Relaxed structures from a DFT study of Fe on Ga's site at the As core of the 90° Shockley partial in GaAs (F-43m)

They can include metastable forms and reference structures, such as a clean host or a free molecule. Learned potentials proposed many of the starting structures, and made any amorphous part.

The defect in the dipole's cell (As288FeGa287, charge -3, net moment 2 μB), relaxed in r2SCAN:
576
Lattice="19.6274 -19.6999 0.0151 21.968 19.6999 -0.0305 0 0 16.0337" pbc="T T T"
As 20.424 -16.827 0.011
Ga 22.712 -15.995 0.012
As 22.619 -13.537 0.01
Ga 17.983 -12.72 0.011
As 10.977 -10.256 0.019
As 17.962 -10.256 0.01
As 24.878 -10.23 0.004
Ga 20.282 -9.436 0.01
As 20.322 -6.977 0.012
As 27.208 -6.978 0.004
Ga 29.514 -6.171 0.018
Ga 8.595 -6.115 0.017
Ga 15.699 -6.141 0.004
Ga 22.641 -6.149 0.011
As 8.502 -3.657 0.018
As 15.828 -3.684 0.001
As 22.765 -3.692 0.014
As 29.579 -3.727 0.008
Ga 3.811 -2.864 0.014
Ga 18.19 -2.87 0.009
Ga 25.09 -2.856 0.01
As 18.529 -0.426 0.01
Ga 1.113 0.414 0.023
Ga 20.856 0.415 0.003
As 21.143 2.866 0.005
As 14.356 3.003 -0.005
Ga 30.59 3.62 0.026
Ga 23.482 3.696 0.006
Ga 16.64 3.752 0.005
As 30.589 6.114 0.021
As 16.71 6.186 0.007
As 23.586 6.156 0.003
Ga 32.93 6.946 -0.011
Ga 19.006 6.99 0.001
Ga 25.92 6.968 0.006
As 12.131 9.421 -0.01
As 19.025 9.435 0.001
As 25.948 9.434 -0.001
Ga 14.433 10.208 0.015
Ga 21.322 10.263 -0.006
Ga 28.274 10.261 0.007
As 14.409 12.636 0.042
As 21.283 12.717 -0.012
As 28.246 12.727 -0.008
Ga 16.689 13.469 -0.013
Ga 23.583 13.543 -0.013
As 23.477 15.998 -0.023
Ga 18.852 16.798 -0.027
As 3.455 -0.413 0.081
Ga 7.908 0.402 0.059
Ga 31.892 -2.95 0.16
Ga 13.88 0.622 0.277
As 32.447 -0.561 0.479
Ga 11.638 0.614 1.308
As 34.705 -0.607 1.776
Ga 12.175 -6.051 1.944
As 12.238 -3.567 1.854
As 10.964 2.936 1.899
Ga 8.701 7.024 1.949
As 16.966 -16.826 2.004
Ga 19.266 -15.992 2.014
As 19.162 -13.536 2.012
As 26.043 -13.499 1.992
Ga 14.456 -12.757 2.012
Ga 21.466 -12.714 2.012
As 14.461 -10.268 2.008
As 21.438 -10.258 2.011
As 28.305 -10.247 1.993
Ga 30.613 -9.482 2.005
Ga 9.815 -9.393 2.027
Ga 16.793 -9.437 2.016
Ga 23.741 -9.423 2.011
As 30.604 -7.06 2.014
As 16.837 -6.967 2.023
As 23.775 -6.973 2.012
As 9.827 -6.897 2.016
Ga 19.175 -6.153 2.018
Ga 26.084 -6.152 2.007
As 5.026 -3.667 2.026
As 19.304 -3.694 2.026
As 26.19 -3.702 2.01
Ga 35.124 -3.002 1.995
Ga 21.646 -2.859 2.016
Ga 28.508 -2.899 2.019
Ga 14.681 -2.809 1.983
As 28.815 -0.451 1.978
As 21.965 -0.412 2.01
Ga 17.495 0.408 2.038
Ga 24.331 0.414 1.975
Ga 39.282 0.419 1.972
As 4.234 2.875 2.001
As 17.715 2.866 2.009
As 24.638 2.866 2.002
Ga 34.132 3.542 1.986
Ga 20.022 3.694 2.011
Ga 27.023 3.651 2.006
Ga 6.487 3.76 1.963
Ga 13.208 3.825 1.972
As 27.09 6.131 2.005
As 34.096 6.059 1.986
As 13.268 6.243 2.004
As 20.129 6.15 2.006
Ga 29.438 6.942 2.033
Ga 15.574 6.988 2.011
Ga 22.441 6.981 2.006
As 15.581 9.42 2.021
As 22.474 9.441 2.001
As 29.46 9.434 2.012
Ga 17.872 10.24 2.006
Ga 24.79 10.269 2.001
As 17.834 12.682 2.002
As 24.762 12.731 1.994
Ga 20.116 13.523 1.993
Ga 27.079 13.571 2
As 20.011 15.973 1.98
Ga 22.286 16.815 1.979
As 21.973 19.272 1.987
Ga 32.9 -6.293 2.081
Ga 7.345 -2.789 2.065
As 15.204 -0.399 2.064
Ga 4.651 0.427 2.068
As 31.702 2.763 2.077
As 32.885 -3.884 2.158
As 7.035 -0.334 2.205
Ga 31.153 0.333 2.306
As 11.751 -0.359 3.636
Ga 35.723 0.381 3.845
Ga 11.188 -2.749 3.915
As 38.116 -0.432 3.929
Ga 9.853 3.81 3.928
As 9.844 6.241 3.945
As 20.432 -16.824 4.017
Ga 22.722 -15.992 4.022
As 15.667 -13.552 4.012
As 22.615 -13.54 4.016
Ga 17.986 -12.724 4.015
Ga 24.906 -12.711 4.011
As 10.978 -10.27 4.023
As 17.967 -10.262 4.015
As 24.868 -10.265 4.013
Ga 27.164 -9.454 4.003
Ga 13.298 -9.395 4.004
Ga 20.286 -9.44 4.015
As 20.329 -6.983 4.016
As 27.167 -7.023 4.013
As 13.319 -6.902 3.984
Ga 29.472 -6.27 4.017
Ga 15.675 -6.112 4.024
Ga 22.645 -6.147 4.015
Ga 8.672 -6.002 4.027
As 29.491 -3.86 4.024
As 36.243 -3.772 4.019
As 22.772 -3.695 4.013
As 15.772 -3.645 4.035
As 8.699 -3.492 4.032
Ga 3.785 -2.875 4.018
Ga 18.156 -2.852 4.025
Ga 25.096 -2.864 4.015
As 3.449 -0.419 4.02
As 25.388 -0.419 4.003
Ga 1.13 0.42 3.999
Ga 20.857 0.415 4.036
Ga 27.735 0.359 4.013
As 28.156 2.815 4.034
As 35.406 2.834 3.982
As 14.281 2.871 3.96
As 21.153 2.867 4.012
As 7.57 3.003 3.992
Ga 16.579 3.682 4.006
Ga 23.493 3.694 4.007
Ga 37.731 3.682 3.974
As 16.681 6.137 4.012
As 23.598 6.159 4.005
Ga 32.935 6.927 3.998
Ga 12.135 7.029 4.005
Ga 18.983 6.958 4.008
Ga 25.933 6.98 4.003
As 19.013 9.409 4.006
As 12.128 9.453 4.01
As 25.971 9.455 4.001
Ga 14.44 10.207 4.032
Ga 21.31 10.248 4.005
Ga 28.302 10.301 4.007
As 21.274 12.703 3.998
As 28.306 12.787 3.998
Ga 16.688 13.486 4.011
Ga 23.573 13.532 3.995
As 23.46 15.986 3.986
Ga 18.855 16.817 3.978
Ga 31.748 -3.023 4.149
As 18.507 -0.409 4.085
Ga 14.049 0.397 4.051
Ga 30.582 3.575 4.094
As 30.596 6.079 4.056
As 14.42 12.63 4.06
Ga 8.072 0.615 4.292
As 31.328 -0.654 4.54
Ga 10.309 0.606 5.33
As 28.933 -0.53 5.93
As 34.853 -0.475 5.93
Ga 39.263 0.412 5.938
As 10.938 2.93 5.909
As 16.951 -16.83 6.016
Ga 19.259 -16.001 6.021
As 19.155 -13.542 6.023
As 26.042 -13.496 6.028
Ga 14.493 -12.718 6.017
Ga 21.462 -12.721 6.023
As 21.431 -10.264 6.022
As 14.477 -10.243 6.006
As 28.309 -10.249 6.005
Ga 30.611 -9.461 6.03
Ga 9.815 -9.401 6.027
Ga 16.807 -9.43 6.017
Ga 23.733 -9.431 6.015
As 16.849 -6.968 6.013
As 23.763 -6.983 6.021
As 30.605 -7.036 6.036
As 9.825 -6.905 6.028
Ga 19.184 -6.154 6.018
Ga 26.07 -6.17 6.019
Ga 12.171 -6.055 6.008
As 5.002 -3.697 6.013
As 19.314 -3.7 6.015
As 26.158 -3.729 6.028
As 12.224 -3.566 6.007
Ga 21.654 -2.866 6.017
Ga 28.452 -2.906 6.003
Ga 35.088 -2.937 6.008
Ga 7.307 -2.809 6.014
As 21.976 -0.42 6.024
Ga 24.304 0.423 6.012
As 4.229 2.881 6.015
As 17.692 2.861 6.016
As 24.626 2.874 6.017
Ga 13.229 3.72 5.973
Ga 20.014 3.681 6.011
Ga 26.996 3.684 6.015
Ga 34.217 3.656 6.024
Ga 6.493 3.763 6.021
As 20.124 6.141 6.012
As 34.145 6.132 6.005
As 13.255 6.168 5.993
As 27.078 6.153 6.015
Ga 8.707 7.015 5.966
Ga 15.555 6.962 6.017
Ga 22.438 6.97 6.008
Ga 29.427 6.956 6.035
As 15.575 9.401 6.033
As 22.471 9.43 6.006
As 29.456 9.442 6.015
Ga 17.87 10.222 6.01
Ga 24.786 10.254 6.003
As 17.841 12.664 6.004
As 24.753 12.715 5.997
Ga 20.117 13.528 6
Ga 27.067 13.549 5.994
As 20.013 15.983 5.987
Ga 22.291 16.825 5.99
As 21.993 19.285 5.975
Ga 32.905 -6.27 6.078
As 32.872 -3.848 6.132
Ga 14.635 -2.782 6.061
As 6.754 -0.398 6.095
Ga 4.475 0.417 6.056
Ga 17.313 0.417 6.08
As 31.895 2.784 6.117
As 14.92 -0.331 6.203
Ga 32.577 0.383 6.331
As 10.199 -0.384 7.638
Ga 10.813 -2.773 7.914
Ga 27.789 0.378 7.918
Ga 35.94 0.372 7.914
Ga 9.869 3.779 7.929
As 20.426 -16.825 8.029
Ga 22.715 -15.994 8.029
As 15.67 -13.54 8.027
As 22.62 -13.536 8.027
Ga 17.988 -12.716 8.03
Ga 24.901 -12.671 8.02
As 10.975 -10.264 8.035
As 17.963 -10.254 8.027
As 24.877 -10.23 8.021
Ga 13.306 -9.425 8.015
Ga 20.282 -9.436 8.026
Ga 27.182 -9.422 8.009
As 20.319 -6.978 8.029
As 27.204 -6.98 8.022
As 13.349 -6.948 7.991
Ga 22.637 -6.151 8.026
Ga 29.509 -6.178 8.037
Ga 8.595 -6.116 8.032
Ga 15.698 -6.143 8.02
As 36.234 -3.795 7.998
As 8.503 -3.657 8.034
As 15.826 -3.686 8.016
As 22.755 -3.696 8.03
As 29.556 -3.733 8.031
Ga 3.814 -2.864 8.03
Ga 18.188 -2.872 8.023
Ga 25.076 -2.858 8.023
As 18.524 -0.427 8.023
As 25.407 -0.417 8.007
As 38.246 -0.44 7.98
Ga 1.123 0.416 8.041
Ga 20.848 0.415 8.01
As 28.158 2.833 8.008
As 35.434 2.813 8.019
As 7.626 2.884 8.001
As 21.141 2.865 8.019
As 14.356 3.002 8.011
Ga 16.641 3.75 8.021
Ga 23.479 3.696 8.018
Ga 37.739 3.697 8.005
As 30.593 6.081 8.032
As 9.839 6.212 7.965
As 16.71 6.184 8.023
As 23.584 6.156 8.017
Ga 32.929 6.936 8.013
Ga 12.137 6.992 7.995
Ga 19.007 6.986 8.017
Ga 25.917 6.97 8.02
As 12.132 9.421 8.004
As 19.027 9.431 8.016
As 25.948 9.435 8.013
Ga 14.432 10.212 8.037
Ga 21.324 10.261 8.01
Ga 28.273 10.261 8.018
As 21.286 12.714 8.003
As 28.246 12.728 8.006
Ga 16.689 13.468 8.002
Ga 23.586 13.542 8.002
As 23.482 15.996 7.993
Ga 18.853 16.796 7.996
As 3.462 -0.412 8.097
Ga 7.909 0.402 8.075
Ga 30.576 3.575 8.084
As 14.406 12.645 8.071
Ga 31.87 -3.007 8.193
Ga 13.882 0.621 8.292
As 32.405 -0.618 8.644
Ga 11.64 0.613 9.324
As 34.69 -0.611 9.765
As 12.238 -3.567 9.871
As 10.965 2.935 9.915
As 16.973 -16.824 10.031
Ga 19.272 -15.99 10.035
As 19.163 -13.535 10.031
As 26.043 -13.5 10.008
Ga 14.454 -12.759 10.034
Ga 21.467 -12.714 10.029
As 14.458 -10.27 10.027
As 21.437 -10.259 10.028
As 28.305 -10.249 10.009
Ga 30.615 -9.49 10.021
Ga 9.814 -9.394 10.043
Ga 16.791 -9.44 10.034
Ga 23.739 -9.425 10.029
As 30.605 -7.068 10.029
As 16.834 -6.969 10.04
As 23.771 -6.976 10.028
As 9.827 -6.898 10.032
Ga 19.171 -6.156 10.035
Ga 26.079 -6.157 10.025
Ga 12.175 -6.051 9.961
As 5.028 -3.668 10.042
As 19.296 -3.697 10.043
As 26.173 -3.707 10.024
Ga 35.098 -3.023 10.01
Ga 21.635 -2.862 10.032
Ga 28.485 -2.902 10.042
Ga 14.681 -2.81 10
As 28.759 -0.452 9.983
As 21.923 -0.413 10.033
Ga 24.268 0.423 9.998
Ga 39.297 0.423 9.994
As 4.235 2.875 10.018
As 17.715 2.865 10.025
As 24.626 2.87 10.02
Ga 34.127 3.54 10.026
Ga 20.022 3.692 10.027
Ga 27.01 3.664 10.028
Ga 6.487 3.759 9.98
Ga 13.209 3.824 9.989
As 20.13 6.148 10.022
As 27.082 6.14 10.021
As 34.091 6.056 10.011
As 13.268 6.242 10.02
Ga 29.433 6.944 10.039
Ga 8.701 7.022 9.965
Ga 15.575 6.986 10.027
Ga 22.441 6.98 10.022
As 15.582 9.418 10.037
As 22.475 9.44 10.017
As 29.459 9.435 10.019
Ga 17.874 10.237 10.02
Ga 24.79 10.269 10.017
As 17.838 12.679 10.014
As 24.764 12.731 10.011
Ga 20.12 13.52 10.008
Ga 27.08 13.571 10.015
As 20.017 15.97 9.995
Ga 22.291 16.814 9.994
As 21.983 19.271 10.001
Ga 32.894 -6.287 10.116
Ga 7.347 -2.789 10.081
As 15.205 -0.4 10.081
Ga 4.655 0.427 10.086
Ga 17.496 0.407 10.055
As 31.688 2.753 10.135
As 32.85 -3.868 10.221
As 7.038 -0.334 10.222
Ga 31.053 0.341 10.449
As 11.752 -0.359 11.653
Ga 11.189 -2.748 11.932
As 38.112 -0.437 11.926
Ga 35.708 0.369 11.927
Ga 9.854 3.809 11.945
As 20.434 -16.825 12.037
Ga 22.723 -15.993 12.04
As 15.663 -13.557 12.033
As 22.615 -13.542 12.034
Ga 17.982 -12.728 12.033
Ga 24.905 -12.714 12.028
As 10.977 -10.266 12.04
As 17.964 -10.265 12.033
As 24.866 -10.269 12.029
Ga 27.162 -9.46 12.019
Ga 13.297 -9.393 12.023
Ga 20.283 -9.443 12.032
As 20.325 -6.985 12.033
As 27.164 -7.03 12.029
As 13.319 -6.9 12.001
Ga 29.473 -6.292 12.032
Ga 22.64 -6.15 12.031
Ga 15.675 -6.112 12.042
Ga 8.673 -6.001 12.043
As 29.471 -3.884 12.034
As 36.245 -3.778 12.025
As 22.761 -3.698 12.03
As 8.7 -3.492 12.048
Ga 3.787 -2.876 12.035
Ga 18.154 -2.853 12.045
Ga 25.082 -2.867 12.028
As 3.452 -0.42 12.037
As 25.34 -0.417 12.011
Ga 1.133 0.419 12.017
Ga 27.665 0.38 11.982
As 28.148 2.826 12.045
As 35.391 2.823 12.015
As 14.282 2.871 11.977
As 21.149 2.868 12.031
As 7.57 3.003 12.01
Ga 16.58 3.68 12.023
Ga 23.487 3.698 12.026
Ga 37.716 3.676 11.996
As 16.682 6.134 12.028
As 9.844 6.239 11.962
As 23.596 6.163 12.024
Ga 32.93 6.933 12.025
Ga 12.136 7.026 12.022
Ga 18.984 6.957 12.025
Ga 25.931 6.986 12.023
As 12.129 9.45 12.027
As 19.014 9.409 12.022
As 25.97 9.459 12.019
Ga 14.44 10.203 12.048
Ga 21.312 10.247 12.021
Ga 28.302 10.301 12.02
As 21.275 12.701 12.014
As 28.306 12.788 12.012
Ga 16.691 13.484 12.021
Ga 23.574 13.531 12.012
As 23.462 15.985 12.002
Ga 18.856 16.815 11.988
As 15.771 -3.645 12.053
As 18.498 -0.409 12.109
Ga 14.05 0.397 12.068
Ga 20.843 0.417 12.066
Ga 30.577 3.623 12.147
As 30.582 6.111 12.063
As 14.424 12.625 12.08
Ga 31.686 -2.974 12.22
Ga 8.072 0.615 12.31
As 31.318 -0.579 12.748
Ga 10.309 0.605 13.348
As 28.886 -0.591 13.834
As 34.782 -0.518 13.939
As 10.938 2.929 13.926
As 16.945 -16.836 14.032
Ga 19.252 -16.005 14.038
As 19.152 -13.546 14.04
As 26.041 -13.498 14.046
Ga 14.48 -12.72 14.034
Ga 21.458 -12.724 14.04
As 21.427 -10.268 14.039
As 28.309 -10.251 14.022
As 14.476 -10.244 14.023
Ga 30.611 -9.465 14.047
Ga 9.815 -9.396 14.044
Ga 16.805 -9.43 14.034
Ga 23.729 -9.437 14.032
As 16.85 -6.968 14.03
As 23.756 -6.99 14.037
As 9.825 -6.901 14.045
Ga 19.184 -6.154 14.036
Ga 26.063 -6.186 14.035
Ga 12.171 -6.053 14.026
As 5.002 -3.698 14.031
As 19.314 -3.7 14.034
As 26.134 -3.747 14.04
As 12.225 -3.564 14.025
Ga 28.429 -2.969 14.016
Ga 21.654 -2.865 14.038
Ga 35.107 -2.934 14.017
Ga 7.306 -2.809 14.032
As 21.978 -0.419 14.049
Ga 24.306 0.426 14.041
Ga 39.252 0.405 13.953
As 4.229 2.88 14.033
As 17.692 2.862 14.036
As 24.621 2.876 14.035
Ga 34.14 3.626 14.043
Ga 13.229 3.719 13.991
Ga 20.013 3.683 14.032
Ga 26.989 3.684 14.028
Ga 6.492 3.762 14.039
As 20.124 6.143 14.031
As 34.137 6.12 14.023
As 13.255 6.168 14.011
As 27.078 6.155 14.032
Ga 8.706 7.013 13.983
Ga 15.556 6.959 14.032
Ga 22.438 6.972 14.028
As 15.577 9.396 14.046
As 22.471 9.431 14.025
As 29.453 9.455 14.032
Ga 17.87 10.224 14.025
Ga 24.787 10.256 14.023
As 17.84 12.666 14.02
As 24.753 12.716 14.015
Ga 20.117 13.528 14.015
Ga 27.067 13.547 14.012
As 20.012 15.982 13.999
Ga 22.289 16.825 14.004
As 21.987 19.284 13.987
As 30.606 -7.042 14.054
Ga 32.902 -6.262 14.09
As 32.881 -3.845 14.144
Ga 14.635 -2.781 14.08
As 6.752 -0.399 14.113
Ga 4.473 0.416 14.075
Ga 17.311 0.418 14.104
As 31.822 2.767 14.115
Ga 29.423 6.973 14.053
As 14.918 -0.33 14.223
Fe 32.626 0.456 14.381
As 10.198 -0.384 15.656
Ga 10.812 -2.773 15.932
Ga 35.909 0.333 15.908
Ga 27.893 0.383 15.925
Ga 9.869 3.778 15.946
As 15.665 -13.546 16.04
Ga 24.9 -12.672 16.037
Ga 13.307 -9.42 16.031
Ga 27.183 -9.421 16.026
As 13.351 -6.944 16.009
As 36.239 -3.8 16.013
As 25.482 -0.418 15.997
As 38.235 -0.444 15.99
As 28.178 2.842 16.01
As 35.414 2.789 16.014
As 7.626 2.883 16.019
Ga 37.711 3.686 16.013
As 9.838 6.212 15.982
Ga 12.136 6.992 16.012
